Relaxed point defects in Ga2SiTe (P-4m2)

Each is one defect in a periodic cell, named by the atoms that it adds and removes. Nearby atoms may have rearranged, and its site needn't be the most stable one. Unless it was free, the lattice is the bulk crystal's, which may come from another functional.

One Te vacancy (Ga24Si12Te11, charge -2), loosely relaxed in r2SCAN:
47
Lattice="-4.1809 -8.3617 -5.8913 4.1809 -8.3617 5.8913 -8.3617 4.1809 5.8913" pbc="T T T"
Te -6.03 -6.267 -2.994
Te -2.114 -10.211 -2.862
Ga -2.041 -12.461 -1.172
Ga -6.267 -8.283 -1.192
Ga -6.277 -4.226 -1.19
Ga -2.092 -7.693 -1.14
Ga -2.095 -4.852 -1.132
Si -4.15 -12.53 0.006
Si -4.158 -8.313 0.012
Si -0.025 -8.321 0.035
Si -12.477 -4.199 -0.022
Si -8.418 -4.157 -0.05
Si -4.17 -4.214 0.003
Si -0.026 -4.207 0.027
Ga 0.748 -14.644 1.117
Ga -9.076 -2.085 1.107
Ga -4.135 -10.423 1.181
Ga 0.074 -10.448 1.201
Ga -8.498 -6.232 1.177
Ga -4.254 -2.117 1.206
Ga 0.031 -2.093 1.214
Ga -4.269 -6.258 1.256
Ga 0.1 -6.265 1.27
Te -6.262 -10.45 2.905
Te -6.366 -6.202 2.925
Te -6.53 -2.092 2.86
Te 2.11 -10.705 3.022
Te -2.057 -10.456 2.952
Te -2.096 -6.268 2.98
Te -2.128 -2.069 2.969
Ga -6.273 -12.66 4.571
Ga -6.276 -8.281 4.602
Ga -6.322 -0.057 4.644
Ga 2.141 -8.48 4.708
Ga -2.095 -8.374 4.719
Ga -2.089 -4.177 4.71
Ga -6.323 -4.089 4.673
Si -8.298 -8.368 5.904
Si -4.227 -8.37 5.855
Si 0.032 -8.384 5.892
Si -4.215 -4.168 5.877
Si -4.221 0.028 5.861
Ga -4.265 -6.284 7.062
Ga 0.157 -6.281 7.081
Ga -4.184 -2.07 7.069
Te -2.059 -6.338 8.723
Te -6.205 -2.095 8.909

One Te vacancy (Ga24Si12Te11, charge +1, atomic moments summing to 0.3 μB), relaxed in r2SCAN:
47
Lattice="-4.1809 -8.3617 -5.8913 4.1809 -8.3617 5.8913 -8.3617 4.1809 5.8913" pbc="T T T"
Te -6.222 -6.26 -2.955
Ga -2.094 -12.518 -1.221
Ga -6.282 -8.36 -1.224
Ga -6.278 -4.157 -1.213
Ga -2.084 -8.442 -1.067
Ga -2.089 -4.089 -1.058
Si -4.171 -12.535 -0.007
Si -4.211 -8.338 0
Si -8.382 -4.207 -0.015
Si -4.208 -4.191 0.014
Ga -0.151 -14.634 1.015
Ga -8.298 -2.094 1.091
Ga -4.184 -10.447 1.186
Ga -0.002 -10.441 1.224
Ga -8.366 -6.282 1.192
Ga -4.186 -6.269 1.218
Ga 0.017 -6.269 1.218
Ga -4.182 -2.083 1.201
Ga -0.013 -2.099 1.227
Te -6.277 -10.452 2.945
Te -2.092 -10.442 2.945
Te -6.286 -6.266 2.938
Te -2.086 -6.275 2.941
Te -10.446 -6.201 2.949
Te -6.315 -2.092 2.938
Te 2.099 -10.516 2.96
Te -2.095 -2.095 2.957
Ga -6.271 -12.559 4.65
Ga -6.267 -8.359 4.659
Ga -2.084 -8.363 4.699
Ga 2.082 -8.376 4.671
Ga -6.255 -4.186 4.667
Ga -2.085 -4.192 4.693
Ga -6.258 0.013 4.662
Si 0.008 -8.36 5.897
Si -8.347 -8.313 5.866
Si -4.2 -8.337 5.888
Si -8.321 -4.165 5.904
Si -4.178 -4.181 5.888
Si -8.321 -0.009 5.903
Si -4.183 0.001 5.88
Si -8.346 4.129 5.866
Ga -4.183 -6.261 7.09
Ga 0.023 -6.264 7.081
Ga -4.177 -2.09 7.075
Te -2.084 -6.279 8.812
Te -6.247 -2.085 8.844

One Te vacancy (Ga24Si12Te11, charge -1, atomic moments summing to 0.5 μB), loosely relaxed in r2SCAN:
47
Lattice="-4.1809 -8.3617 -5.8913 4.1809 -8.3617 5.8913 -8.3617 4.1809 5.8913" pbc="T T T"
Te -6.064 -6.246 -2.983
Te -2.114 -10.28 -2.894
Ga -2.043 -12.506 -1.164
Ga -6.271 -8.294 -1.217
Ga -2.089 -7.871 -1.221
Ga -2.104 -4.672 -1.217
Ga -6.289 -4.189 -1.174
Si -4.153 -12.536 0.002
Si -4.171 -8.304 -0.015
Si -0.01 -8.32 0.001
Si -12.479 -4.195 0.01
Si -8.432 -4.161 -0.019
Si -4.178 -4.213 -0.003
Si -0.015 -4.231 -0.006
Ga 0.596 -14.635 1.228
Ga -4.121 -10.422 1.157
Ga 0.047 -10.441 1.201
Ga -8.472 -6.253 1.172
Ga -4.246 -6.26 1.243
Ga -8.946 -2.087 1.2
Ga -4.215 -2.104 1.195
Ga 0.008 -2.114 1.192
Ga 0.061 -6.277 1.26
Te -6.245 -10.442 2.897
Te -6.345 -6.229 2.921
Te -6.473 -2.103 2.857
Te 2.099 -10.629 3.013
Te -2.068 -10.445 2.954
Te -2.107 -6.286 2.982
Te -2.118 -2.082 2.963
Ga -6.28 -12.616 4.594
Ga -6.268 -8.309 4.612
Ga -6.302 -0.056 4.638
Ga -2.102 -8.383 4.735
Ga 2.132 -8.418 4.727
Ga -2.086 -4.189 4.707
Ga -6.296 -4.115 4.659
Si -8.291 -8.36 5.913
Si -4.238 -8.367 5.892
Si 0.023 -8.365 5.904
Si -4.203 -4.174 5.878
Si -4.209 0.015 5.852
Ga -4.252 -6.275 7.078
Ga 0.118 -6.269 7.102
Ga -4.172 -2.076 7.063
Te -2.075 -6.316 8.764
Te -6.212 -2.093 8.879

One Te vacancy (Ga24Si12Te11, charge -3, atomic moments summing to 0.4 μB), loosely relaxed in r2SCAN:
47
Lattice="-4.1809 -8.3617 -5.8913 4.1809 -8.3617 5.8913 -8.3617 4.1809 5.8913" pbc="T T T"
Te -6.075 -6.266 -2.983
Te -2.117 -10.218 -2.882
Ga -2.037 -12.464 -1.18
Ga -6.282 -8.275 -1.181
Ga -6.291 -4.239 -1.178
Ga -2.107 -7.625 -1.071
Ga -2.117 -4.904 -1.099
Si -8.415 -4.18 -0.058
Si -4.14 -12.547 0.001
Si -4.171 -8.313 0.022
Si -0.017 -8.31 0.031
Si -4.177 -4.208 0.005
Si -0.034 -4.213 0.007
Ga -9.115 -2.093 0.982
Ga -4.141 -10.433 1.164
Ga 0.075 -10.441 1.176
Ga -8.494 -6.245 1.171
Ga -4.233 -2.112 1.206
Ga 0.034 -2.095 1.174
Ga -4.274 -6.251 1.252
Ga 0.115 -6.255 1.253
Te -6.258 -10.457 2.912
Te -6.362 -6.196 2.942
Te -6.474 -2.084 2.859
Te 2.112 -10.683 3.004
Te -2.056 -10.465 2.954
Te -2.081 -6.256 2.971
Te -2.097 -2.066 2.971
Ga -6.292 -12.666 4.597
Ga -6.287 -8.285 4.623
Ga 2.136 -8.462 4.699
Ga -2.091 -8.367 4.72
Ga -2.086 -4.177 4.716
Ga -6.307 -4.076 4.686
Ga -6.313 -0.073 4.663
Si -4.214 -8.361 5.84
Si -8.315 -12.539 5.88
Si -8.309 -8.376 5.91
Si 0.035 -8.375 5.895
Si -4.203 -4.178 5.888
Si -4.218 0.014 5.88
Ga -7.575 -10.457 6.995
Ga -4.256 -6.29 7.061
Ga 0.148 -6.284 7.095
Ga -4.192 -2.081 7.077
Te -2.072 -6.355 8.745
Te -6.209 -2.089 8.918

One Si vacancy (Ga24Si11Te12, charge -4), relaxed in r2SCAN:
47
Lattice="-4.1809 -8.3617 -5.8913 4.1809 -8.3617 5.8913 -8.3617 4.1809 5.8913" pbc="T T T"
Te -2.143 -10.433 -2.982
Te -6.256 -6.253 -2.958
Te -2.156 -6.283 -2.993
Ga -2.082 -12.529 -1.261
Ga -2.079 -4.187 -1.268
Ga -6.273 -8.351 -1.238
Ga -2.065 -8.35 -1.245
Ga -6.373 -4.202 -1.153
Si -8.567 -4.188 -0.088
Si -4.17 -12.549 0.008
Si -4.165 -8.353 -0.021
Si 0.001 -8.364 0.016
Si -4.194 -4.153 -0.027
Si -0.004 -4.139 -0.003
Ga -0.06 -14.932 0.86
Ga -0.022 -1.795 0.86
Ga 0.056 -10.505 1.175
Ga -4.212 -10.439 1.206
Ga -8.397 -6.235 1.165
Ga -4.164 -6.247 1.176
Ga 0.066 -6.23 1.186
Ga -8.402 -2.14 1.174
Ga -4.168 -2.044 1.18
Te -2.077 -10.455 2.935
Te -6.269 -6.255 2.933
Te -6.279 -2.108 2.941
Te -2.058 -2.097 2.928
Te -6.273 -10.5 2.981
Te -2.074 -6.273 2.95
Te 2.101 -6.324 2.979
Ga -6.277 -8.379 4.659
Ga -6.258 -4.177 4.709
Ga -2.092 -4.153 4.697
Ga -6.281 0.013 4.666
Ga -1.992 -8.382 4.762
Ga -6.973 -12.541 5.152
Ga 2.824 -8.356 5.237
Si 0.206 -8.35 5.82
Si -8.37 -8.41 5.877
Si -4.162 -8.381 5.875
Si -4.172 -4.189 5.931
Si -4.174 -0.004 5.883
Ga -4.176 -6.317 7.125
Ga -0.031 -6.317 7.1
Ga -4.181 -2.07 7.134
Te -6.264 -6.231 8.844
Te -2.105 -6.234 8.873

One Si vacancy (Ga24Si11Te12, charge +2), loosely relaxed in r2SCAN:
47
Lattice="-4.1809 -8.3617 -5.8913 4.1809 -8.3617 5.8913 -8.3617 4.1809 5.8913" pbc="T T T"
Te -2.245 -10.416 -3.066
Te -2.182 -6.299 -3.04
Te -6.329 -6.29 -2.915
Ga -2.124 -12.529 -1.279
Ga -2.149 -4.198 -1.258
Ga -6.287 -8.385 -1.169
Ga -2.116 -8.375 -1.246
Ga -6.245 -4.165 -1.19
Si -4.178 -8.346 -0.013
Si -4.181 -4.175 0.033
Si -8.289 -4.191 0.14
Ga -0.248 -2.058 1.047
Ga -0.164 -14.515 1.194
Ga -4.149 -10.443 1.152
Ga -8.431 -6.328 1.24
Ga -4.201 -6.275 1.198
Ga -8.391 -2.039 1.217
Ga 0.036 -10.426 1.305
Ga 0.034 -6.296 1.294
Ga -4.247 -2.101 1.257
Te -6.286 -10.409 2.884
Te -6.301 -6.273 2.932
Te -2.097 -6.271 2.946
Te -2.096 -10.464 2.956
Te 2.151 -10.404 3.04
Te -6.333 -2.097 2.968
Te -2.148 -2.081 2.965
Te 2.148 -6.367 3.073
Ga -5.693 -12.52 4.297
Ga -1.995 -8.355 4.659
Ga -6.204 -8.347 4.668
Ga -6.283 -4.2 4.67
Ga -2.087 -4.21 4.699
Ga -6.274 -0.004 4.681
Ga 2.424 -8.443 5.247
Si -8.358 -8.281 5.781
Si -8.395 -0.051 5.806
Si -4.11 -8.355 5.875
Si -8.374 -4.183 5.858
Si -4.197 -4.182 5.862
Si 0.004 -4.178 5.879
Si -4.212 -0.016 5.906
Si 0.06 -8.383 5.958
Ga -4.25 -6.259 7.064
Ga -0.013 -6.263 7.079
Ga -4.28 -2.117 7.084
Te -2.128 -6.284 8.806

One Si vacancy (Ga24Si11Te12, charge -2), loosely relaxed in r2SCAN:
47
Lattice="-4.1809 -8.3617 -5.8913 4.1809 -8.3617 5.8913 -8.3617 4.1809 5.8913" pbc="T T T"
Te -2.264 -10.48 -3.016
Te -6.292 -6.324 -2.878
Te -2.093 -6.327 -2.903
Ga -2.086 -12.507 -1.238
Ga -6.309 -8.488 -1.169
Ga -2.084 -8.482 -1.217
Ga -6.208 -4.251 -1.121
Ga -1.956 -4.262 -1.106
Si -0.042 -12.617 0.041
Si -4.181 -8.393 0.015
Si -0.027 -8.34 0.04
Si -4.092 -4.223 0.038
Si -8.308 -4.264 0.05
Si 0.029 -3.915 0.171
Ga 0.024 -6.145 1.129
Ga -4.183 -10.487 1.215
Ga -0.017 -10.475 1.18
Ga -4.165 -6.318 1.236
Ga -8.369 -2.158 1.223
Ga -0.013 -14.733 1.294
Ga -8.442 -6.332 1.315
Ga -4.105 -2.156 1.302
Te 2.063 -10.577 2.935
Te -1.935 -2.096 2.895
Te -6.262 -10.525 2.991
Te -2.095 -10.514 2.985
Te -6.281 -6.339 2.996
Te -2.062 -6.288 2.978
Te 2.053 -6.312 2.984
Te -6.263 -2.166 2.964
Ga -6.177 -12.688 4.697
Ga 2.013 -8.5 4.667
Ga -6.305 -8.427 4.733
Ga -2.117 -8.405 4.71
Ga -6.29 -4.226 4.727
Ga -2.107 -4.13 4.671
Ga -6.345 -0.068 4.785
Si -0.033 -8.453 5.918
Si -4.204 -8.417 5.919
Si -4.179 -4.22 5.92
Si 0.003 -4.21 5.883
Si -4.208 -0.032 5.946
Ga -4.183 -6.313 7.109
Ga 0.024 -6.322 7.056
Ga -4.208 -2.133 7.14
Te -2.051 -6.384 8.832
Ga -4.183 -4.15 11.613

One Si vacancy (Ga24Si11Te12, charge -3, atomic moments summing to 0.5 μB), loosely relaxed in r2SCAN:
47
Lattice="-4.1809 -8.3617 -5.8913 4.1809 -8.3617 5.8913 -8.3617 4.1809 5.8913" pbc="T T T"
Te -2.2 -10.435 -3.013
Te -2.219 -6.285 -3.038
Te -6.33 -6.213 -2.851
Ga -2.076 -12.556 -1.311
Ga -2.103 -8.355 -1.258
Ga -2.143 -4.163 -1.315
Ga -6.298 -8.366 -1.181
Ga -6.409 -4.141 -1.115
Si -8.606 -4.172 -0.054
Si -4.138 -12.542 0.001
Si -0.016 -8.353 -0.021
Si -4.18 -8.345 -0.002
Si -4.213 -4.139 -0.011
Ga -0.135 -1.992 0.941
Ga -0.227 -14.652 1.064
Ga 0.084 -10.467 1.168
Ga -4.177 -10.442 1.204
Ga -8.457 -6.254 1.156
Ga -4.174 -6.238 1.181
Ga 0.064 -6.246 1.186
Ga -8.438 -2.108 1.157
Ga -4.13 -2.039 1.186
Te -6.289 -10.499 2.922
Te -2.041 -10.446 2.938
Te -6.308 -6.269 2.903
Te -2.061 -6.268 2.948
Te -6.296 -2.119 2.895
Te 2.092 -6.358 2.985
Te -2.099 -2.122 3.003
Ga -6.214 -8.398 4.633
Ga -6.307 -0.014 4.621
Ga -1.836 -8.365 4.745
Ga -6.271 -4.188 4.675
Ga -2.092 -4.186 4.737
Ga -6.837 -12.632 4.844
Ga 3.136 -8.31 5.723
Si -4.074 -8.384 5.825
Si -8.341 -8.342 5.823
Si -8.406 -0.023 5.813
Si 0.398 -8.337 5.856
Si -4.196 -4.207 5.917
Si -4.228 -0.012 5.876
Ga -4.214 -6.337 7.082
Ga 0.013 -6.296 7.081
Ga -4.247 -2.083 7.11
Te -2.111 -6.279 8.806
Te -6.251 -6.233 8.822

One Si vacancy (Ga24Si11Te12, charge -5, atomic moments summing to 0.3 μB), loosely relaxed in r2SCAN:
47
Lattice="-4.1809 -8.3617 -5.8913 4.1809 -8.3617 5.8913 -8.3617 4.1809 5.8913" pbc="T T T"
Te -2.143 -10.427 -2.99
Te -6.242 -6.256 -2.963
Te -2.155 -6.286 -2.995
Ga -2.085 -12.516 -1.252
Ga -2.081 -4.201 -1.26
Ga -2.069 -8.35 -1.241
Ga -6.286 -8.345 -1.23
Ga -6.377 -4.217 -1.141
Si -8.563 -4.176 -0.087
Si -4.164 -12.551 0.007
Si -4.168 -8.352 -0.028
Si 0.002 -8.365 0.019
Si -4.19 -4.155 -0.033
Si -0.009 -4.148 -0.007
Ga -0.055 -14.92 0.81
Ga -0.025 -1.805 0.804
Ga -8.399 -6.228 1.148
Ga 0.06 -10.503 1.173
Ga -4.215 -10.436 1.19
Ga -4.161 -6.249 1.162
Ga 0.07 -6.232 1.184
Ga -8.397 -2.138 1.172
Ga -4.159 -2.05 1.17
Te -2.075 -10.464 2.938
Te -6.259 -6.257 2.93
Te -6.263 -2.106 2.948
Te -2.044 -2.096 2.936
Te -6.264 -10.503 2.976
Te 2.103 -10.421 2.965
Te -2.072 -6.266 2.958
Te 2.108 -6.315 2.984
Ga -6.282 -8.385 4.662
Ga -6.261 -4.179 4.714
Ga -2.098 -4.14 4.716
Ga -6.286 0.017 4.678
Ga -2.004 -8.385 4.77
Ga -6.977 -12.542 5.212
Ga 2.796 -8.361 5.276
Si 0.198 -8.354 5.82
Si -8.371 -8.401 5.869
Si -4.169 -8.381 5.879
Si -4.174 -4.193 5.936
Si -4.18 0.001 5.887
Ga -4.177 -6.317 7.124
Ga -0.035 -6.319 7.087
Ga -4.179 -2.067 7.126
Te -2.099 -6.232 8.873

One Si vacancy (Ga24Si11Te12, charge +1, atomic moments summing to 0.6 μB), loosely relaxed in r2SCAN:
47
Lattice="-4.1809 -8.3617 -5.8913 4.1809 -8.3617 5.8913 -8.3617 4.1809 5.8913" pbc="T T T"
Te -2.279 -10.406 -3.102
Te -2.255 -6.306 -3.116
Te -6.332 -6.258 -2.88
Ga -2.111 -12.523 -1.346
Ga -2.121 -8.354 -1.29
Ga -2.154 -4.204 -1.344
Ga -6.288 -8.371 -1.165
Ga -6.235 -4.147 -1.166
Si -4.148 -12.545 -0.018
Si -0.036 -8.372 -0.044
Si -4.169 -8.339 -0.028
Si -4.149 -4.166 0.022
Si -8.286 -4.179 0.143
Ga -0.292 -14.618 0.999
Ga -0.323 -2.11 0.997
Ga -4.124 -10.437 1.138
Ga 0.043 -10.451 1.245
Ga -8.445 -6.325 1.233
Ga -4.178 -6.269 1.187
Ga -8.419 -2.029 1.217
Ga 0.039 -6.296 1.252
Ga -4.236 -2.107 1.275
Te -6.281 -10.405 2.868
Te -6.294 -6.272 2.916
Te -2.079 -6.272 2.949
Te -2.073 -10.454 2.954
Te 2.107 -10.388 2.999
Te 2.111 -6.359 3.019
Te -6.346 -2.099 2.964
Te -2.159 -2.113 3.013
Ga -5.672 -12.512 4.285
Ga -1.913 -8.353 4.679
Ga -6.193 -8.344 4.676
Ga -6.297 -4.204 4.675
Ga -2.089 -4.228 4.74
Ga -6.288 -0.007 4.697
Ga 2.643 -8.354 5.847
Si -8.364 -8.293 5.763
Si -8.426 -0.083 5.779
Si -4.068 -8.352 5.863
Si -4.211 -4.193 5.871
Si -4.211 -0.014 5.898
Si 0.152 -8.372 6.012
Ga -4.297 -6.271 7.069
Ga -0.017 -6.247 7.122
Ga -4.317 -2.114 7.076
Te -2.157 -6.275 8.82

One Si vacancy (Ga24Si11Te12, charge -1, atomic moments summing to 0.4 μB), relaxed in r2SCAN:
47
Lattice="-4.1809 -8.3617 -5.8913 4.1809 -8.3617 5.8913 -8.3617 4.1809 5.8913" pbc="T T T"
Te -2.238 -10.481 -3.07
Te -6.301 -6.316 -2.877
Te -2.101 -6.304 -2.866
Ga -2.095 -12.483 -1.255
Ga -6.279 -8.504 -1.215
Ga -2.089 -8.5 -1.236
Ga -6.233 -4.224 -1.144
Ga -2.078 -4.2 -1.126
Si -0.047 -12.576 0.019
Si -4.18 -8.42 -0.007
Si -0.025 -8.392 0.016
Si -8.321 -8.394 0.067
Si -8.294 -4.253 0.083
Si -4.163 -4.202 0.072
Ga -4.191 -10.501 1.206
Ga -0.025 -10.482 1.204
Ga -4.16 -6.333 1.204
Ga 0.005 -6.296 1.236
Ga -0.018 -14.635 1.325
Ga -8.382 -6.327 1.319
Ga -8.388 -2.142 1.253
Ga -4.145 -2.132 1.327
Te 2.065 -10.535 2.939
Te -1.949 -2.116 2.854
Te -6.268 -10.532 3.004
Te -2.1 -10.508 2.976
Te -6.236 -6.33 2.995
Te -2.089 -6.306 2.982
Te 2.082 -6.322 2.998
Te -6.293 -2.138 3.006
Ga -2.101 -4.125 4.647
Ga -6.161 -12.677 4.734
Ga 2.001 -8.491 4.713
Ga -6.303 -8.42 4.739
Ga -2.13 -8.417 4.717
Ga -6.276 -4.228 4.741
Ga -6.225 -0.035 4.755
Ga -8.354 -12.395 5.745
Si -4.208 -8.418 5.932
Si -0.058 -8.447 5.935
Si -4.165 -4.219 5.911
Si -0.002 -4.208 5.863
Si -8.33 -0.035 5.909
Ga -4.171 -6.312 7.108
Ga 0.021 -6.311 7.053
Ga -4.191 -2.141 7.133
Te -2.047 -6.351 8.839

One Ga vacancy (Ga23Si12Te12, charge -3), relaxed in r2SCAN:
47
Lattice="-4.1809 -8.3617 -5.8913 4.1809 -8.3617 5.8913 -8.3617 4.1809 5.8913" pbc="T T T"
Si -4.199 -8.147 -5.684
Te -2.116 -10.439 -2.97
Te -6.137 -6.266 -3.02
Te -2.274 -6.269 -3.042
Ga -6.292 -8.279 -1.26
Ga -2.076 -8.279 -1.285
Ga -2.069 -4.265 -1.289
Ga -6.318 -4.26 -1.247
Ga -1.978 -12.499 -1.116
Si -4.18 -4.172 -0.065
Si -4.151 -12.55 0.006
Si -8.353 -8.37 0.009
Si -4.181 -8.363 -0.043
Si -0.013 -8.359 -0.017
Si -8.387 -4.161 0.001
Si -0.009 -4.197 -0.013
Si -0.008 -12.773 0.219
Ga -0.001 -10.531 1.036
Ga 0.018 -2.023 1.03
Ga -4.183 -6.258 1.147
Ga -4.203 -10.443 1.201
Ga -8.38 -6.256 1.196
Ga 0.035 -6.279 1.2
Ga -4.165 -2.093 1.165
Ga -8.458 -2.093 1.26
Te -2.082 -10.467 2.93
Te 2.06 -10.476 2.907
Te -6.252 -6.273 2.933
Te -2.093 -6.274 2.941
Te -6.266 -2.092 2.933
Te -2.07 -2.081 2.925
Te -6.282 -10.457 2.992
Te 2.084 -6.278 2.994
Ga -2.091 -8.394 4.7
Ga -6.27 -4.18 4.681
Ga -2.072 -4.16 4.691
Ga -6.269 0 4.686
Ga -6.386 -12.578 4.802
Ga 2.204 -8.424 4.751
Ga -6.38 -8.347 4.794
Si -4.198 -8.382 5.888
Si 0.034 -8.351 5.868
Si -4.172 -4.185 5.899
Ga -4.189 -6.295 7.096
Ga 0.075 -6.282 7.137
Ga -4.187 -2.093 7.126
Te -2.079 -6.281 8.824

One Ga vacancy (Ga23Si12Te12, charge -1), relaxed in r2SCAN:
47
Lattice="-4.1809 -8.3617 -5.8913 4.1809 -8.3617 5.8913 -8.3617 4.1809 5.8913" pbc="T T T"
Te -6.147 -6.267 -3.009
Te -2.22 -6.265 -3.002
Te -2.098 -10.43 -2.919
Ga -2.084 -12.594 -1.215
Ga -6.293 -8.264 -1.233
Ga -2.072 -8.283 -1.24
Ga -6.306 -4.269 -1.221
Ga -2.087 -4.251 -1.227
Si -8.361 -8.353 0.006
Si -0.011 -8.432 0.005
Si -4.177 -8.346 -0.04
Si -8.362 -4.151 0.031
Si -4.194 -4.178 -0.024
Si -0.021 -4.116 0.01
Ga -4.145 -10.446 1.143
Ga 0.006 -10.633 1.209
Ga -8.392 -6.259 1.204
Ga -4.193 -6.268 1.182
Ga -0.016 -6.279 1.187
Ga -4.181 -2.094 1.192
Ga -0.002 -1.922 1.215
Ga -8.427 -2.092 1.303
Te -6.234 -10.46 2.9
Te -6.28 -6.275 2.948
Te -2.089 -10.486 2.954
Te 2.088 -10.482 2.959
Te -2.097 -6.28 2.95
Te -6.265 -2.087 2.969
Te -2.094 -2.06 2.96
Ga -6.259 -12.509 4.689
Ga -6.265 -8.408 4.683
Ga -2.088 -8.376 4.708
Ga 2.075 -8.336 4.684
Ga -6.274 -4.195 4.696
Ga -2.068 -4.184 4.691
Ga -6.283 0.014 4.711
Si -8.364 -12.332 5.84
Si -8.357 -8.609 5.863
Si -4.18 -8.398 5.912
Si -0.001 -8.34 5.919
Si -4.171 -4.189 5.885
Si 0.019 -4.214 5.902
Ga -4.193 -6.286 7.088
Ga -4.172 -2.092 7.073
Ga 0.057 -6.27 7.189
Te -2.113 -6.278 8.847
Te -6.293 -2.105 8.797

One Ga vacancy (Ga23Si12Te12, charge -2, atomic moments summing to 0.5 μB), relaxed in r2SCAN:
47
Lattice="-4.1809 -8.3617 -5.8913 4.1809 -8.3617 5.8913 -8.3617 4.1809 5.8913" pbc="T T T"
Te -6.137 -6.271 -3.019
Te -2.248 -6.267 -3.024
Te -2.109 -10.435 -2.944
Ga -2.073 -8.278 -1.262
Ga -2.076 -4.259 -1.259
Ga -2.028 -12.542 -1.161
Ga -6.292 -8.269 -1.247
Ga -6.306 -4.271 -1.238
Si -4.156 -12.561 0.008
Si -8.358 -8.362 0.007
Si -4.178 -8.358 -0.043
Si -0.015 -8.4 0.002
Si -8.366 -4.156 0.016
Si -4.184 -4.175 -0.049
Si -0.017 -4.155 0.004
Si -0.01 -16.557 0.052
Si -0.002 -12.764 0.093
Ga 0.004 -10.577 1.135
Ga 0.002 -1.989 1.149
Ga -4.177 -10.445 1.174
Ga -8.386 -6.258 1.197
Ga -4.185 -6.263 1.154
Ga 0.009 -6.28 1.189
Ga -4.169 -2.093 1.171
Ga -8.448 -2.091 1.277
Te -2.085 -10.478 2.942
Te 2.074 -10.478 2.939
Te -6.26 -6.269 2.934
Te -2.096 -6.277 2.943
Te -6.265 -2.086 2.947
Te -2.084 -2.073 2.947
Te -6.263 -10.451 2.955
Te 2.078 -6.278 2.956
Ga -6.308 -12.537 4.743
Ga -6.328 -8.365 4.741
Ga -2.092 -8.386 4.704
Ga 2.129 -8.377 4.714
Ga -6.277 -4.186 4.689
Ga -2.072 -4.175 4.695
Ga -6.277 0.009 4.7
Si -4.192 -8.388 5.899
Si 0.012 -8.342 5.894
Si -4.175 -4.187 5.892
Ga -4.195 -6.29 7.092
Ga -4.181 -2.093 7.102
Ga 0.072 -6.273 7.162
Te -2.093 -6.275 8.837

One interstitial Te atom (Ga24Si12Te13, charge -2), loosely relaxed in r2SCAN:
49
Lattice="-4.1809 -8.3617 -5.8913 4.1809 -8.3617 5.8913 -8.3617 4.1809 5.8913" pbc="T T T"
Te -6.182 -6.193 -3.01
Te -3.107 -11.403 -1.542
Ga -6.304 -8.301 -1.305
Ga -6.221 -4.023 -1.344
Ga -2.073 -4.052 -1.243
Ga -2.192 -8.729 -1.145
Ga -1.777 -13.502 -0.75
Si -0.09 -8.359 -0.056
Si -8.274 -4.064 -0.132
Si -4.175 -4.05 -0.064
Si -4.266 -8.27 -0.025
Si -0.012 -4.1 -0.006
Ga -8.155 -6.206 1
Ga 0.04 -10.428 1.127
Ga -0.069 -6.229 1.086
Ga -4.192 -6.149 1.112
Ga -0.023 -1.975 1.074
Ga -8.339 -2.003 1.167
Ga -4.192 -1.988 1.158
Ga 0.286 -14.62 1.349
Ga -4.427 -10.271 1.312
Te -10.298 -5.205 2.128
Te -2.107 -10.342 2.798
Te -6.244 -6.214 2.918
Te -2.103 -6.179 2.894
Te -6.266 -1.994 2.926
Te -2.106 -2.037 2.876
Te -6.414 -10.356 3.044
Te -10.262 -1.989 3.116
Ga 2.123 -8.318 4.529
Ga -2.028 -8.295 4.594
Ga -6.395 -4.121 4.629
Ga -6.322 0.146 4.643
Ga -6.28 -12.554 4.683
Ga -6.167 -8.281 4.724
Ga -2.326 -4.119 4.657
Si -8.405 -12.409 5.823
Si 0.062 -8.332 5.76
Si -4.19 0.052 5.787
Si -4.063 -8.273 5.857
Si -4.336 -4.17 5.858
Si -8.134 -8.394 6.013
Si -0.445 -4.018 6.121
Ga 0.596 -6.151 6.555
Ga -4.158 -2.044 6.952
Ga -4.096 -6.222 7.1
Te -6.254 -2.18 8.596
Te -6.228 -6.253 8.766
Te -1.982 -6.204 8.774

One interstitial Te atom (Ga24Si12Te13, charge -1, atomic moments summing to 0.5 μB), loosely relaxed in r2SCAN:
49
Lattice="-4.1809 -8.3617 -5.8913 4.1809 -8.3617 5.8913 -8.3617 4.1809 5.8913" pbc="T T T"
Te -6.208 -6.23 -3.001
Te -3 -11.218 -1.697
Ga -6.198 -4.037 -1.369
Ga -6.267 -8.349 -1.308
Ga -2.1 -8.385 -1.213
Ga -2.059 -4.018 -1.205
Ga -2.039 -13.4 -0.675
Si -4.208 -8.27 -0.06
Si -8.246 -4.076 -0.146
Si -4.177 -4.071 -0.058
Ga -8.088 -6.227 0.972
Ga 0.032 -10.415 1.113
Ga -4.212 -6.17 1.121
Ga -0.024 -6.225 1.124
Ga -4.213 -2.001 1.14
Ga -0.001 -1.995 1.096
Ga -4.26 -10.329 1.2
Ga -8.325 -2.026 1.157
Ga 0.215 -14.639 1.286
Te -10.209 -5.229 2.118
Te -2.067 -10.333 2.809
Te -6.247 -6.225 2.933
Te -2.1 -6.206 2.878
Te -2.135 -2.058 2.851
Te -6.258 -2.022 2.915
Te -6.312 -10.39 2.963
Te -10.318 -1.917 3.056
Ga -2.089 -8.288 4.615
Ga 2.101 -8.27 4.56
Ga -2.229 -4.157 4.626
Ga -6.32 -4.114 4.635
Ga -6.258 -12.521 4.685
Ga -6.271 -8.333 4.679
Ga -6.279 0.059 4.678
Si -4.159 -8.302 5.846
Si 0.023 -8.318 5.778
Si -8.378 -4.145 5.841
Si -4.143 0.017 5.803
Si -4.256 -4.149 5.859
Si -8.34 0.069 5.898
Si -8.264 -8.4 5.995
Si -0.251 -4.107 6.005
Ga 0.11 -6.268 6.996
Ga -4.137 -2.053 7.01
Ga -4.161 -6.231 7.056
Te -6.258 -2.118 8.684
Te -2.072 -6.253 8.815
Te -6.242 -6.215 8.79
Si -4.22 -4.089 11.705
